Relaxed structures: Fm-3m Cu(110) on P21/m ZrS3(001)

2 cells of Cu(110) on 1 of ZrS3(001), with [001] along [010]; the film is strained by +1.9% and +1.9% in the plane and −1.1% along its normal. The learned potential PET-MAD placed the film on the substrate, for up to three pairs of terminations. DFT then relaxed up to 6 Å on each side of the interface, with the rest of the substrate held and the rest of the film rigid, and the same atoms of each slab alone.

The interface (20 Cu, 18 S and 6 Zr atoms), relaxed in r2SCAN+rVV10:
44
Lattice="3.6367 0 0 0 5.1429 0 0 0 50.4" pbc="T T F"
S 0.903 1.978 6.739
S 0.91 5.057 6.733
Zr 2.726 0.947 8.308
S 2.728 3.519 9.221
S 0.908 0.942 10.172
Zr 0.909 3.515 11.084
S 2.728 2.474 12.644
S 2.728 4.537 12.663
S 0.909 1.086 15.683
S 0.909 3.149 15.703
Zr 2.728 2.108 17.263
S 2.728 4.681 18.16
S 0.909 2.108 19.133
Zr 0.909 4.681 20.03
S 2.728 0.56 21.61
S 2.728 3.64 21.59
S 0.909 2.251 24.63
S 0.909 4.315 24.65
Zr 2.728 3.274 26.209
S 2.728 0.704 27.164
S 0.909 3.275 28.054
Zr 0.91 0.705 29.057
S 2.728 4.539 30.45
S 2.728 2.015 30.451
Cu 2.73 1.993 32.671
Cu 2.73 4.585 32.669
Cu 0.912 0.72 33.874
Cu 0.912 3.291 33.857
Cu 2.731 2.008 35.08
Cu 2.731 4.578 35.08
Cu 0.912 3.293 36.349
Cu 0.912 0.722 36.356
Cu 2.731 2.007 37.564
Cu 2.731 4.579 37.563
Cu 0.912 0.722 38.819
Cu 0.912 3.293 38.819
Cu 2.731 2.008 40.043
Cu 2.731 4.579 40.043
Cu 0.913 0.723 41.259
Cu 0.913 3.294 41.259
Cu 2.73 2.005 42.555
Cu 2.73 4.576 42.555
Cu 0.911 0.717 43.655
Cu 0.911 3.288 43.655

The slab of P21/m ZrS3(001) alone (18 S and 6 Zr atoms), relaxed in r2SCAN+rVV10:
24
Lattice="3.6367 0 0 0 5.1429 0 0 0 38.4" pbc="T T F"
S 0.903 1.978 7.295
S 0.91 5.057 7.288
Zr 2.726 0.947 8.864
S 2.728 3.519 9.776
S 0.908 0.942 10.728
Zr 0.909 3.515 11.639
S 2.728 2.474 13.199
S 2.728 4.537 13.219
S 0.909 1.086 16.239
S 0.909 3.149 16.259
Zr 2.728 2.108 17.819
S 2.728 4.681 18.715
S 0.909 2.108 19.688
Zr 0.909 4.681 20.585
S 2.728 3.64 22.145
S 2.728 0.56 22.165
S 0.909 2.251 25.185
S 0.909 4.315 25.205
Zr 2.728 3.274 26.765
S 2.728 0.703 27.663
S 0.91 3.273 28.633
Zr 0.91 0.702 29.532
S 2.728 1.736 31.102
S 2.728 4.808 31.1

The strained slab of Fm-3m Cu(110) alone (20 Cu atoms), relaxed in r2SCAN+rVV10:
20
Lattice="3.6367 0 0 0 5.1429 0 0 0 24" pbc="T T F"
Cu 2.733 2.01 6.52
Cu 2.733 4.581 6.52
Cu 0.914 0.724 7.61
Cu 0.914 3.296 7.61
Cu 2.733 2.01 8.914
Cu 2.733 4.582 8.914
Cu 0.915 0.725 10.137
Cu 0.915 3.296 10.137
Cu 2.733 2.01 11.373
Cu 2.733 4.582 11.373
Cu 0.915 0.725 12.617
Cu 0.915 3.296 12.617
Cu 2.733 2.011 13.841
Cu 2.733 4.582 13.841
Cu 0.915 0.726 15.057
Cu 0.915 3.297 15.057
Cu 2.732 2.008 16.353
Cu 2.732 4.579 16.353
Cu 0.913 0.72 17.453
Cu 0.913 3.291 17.453
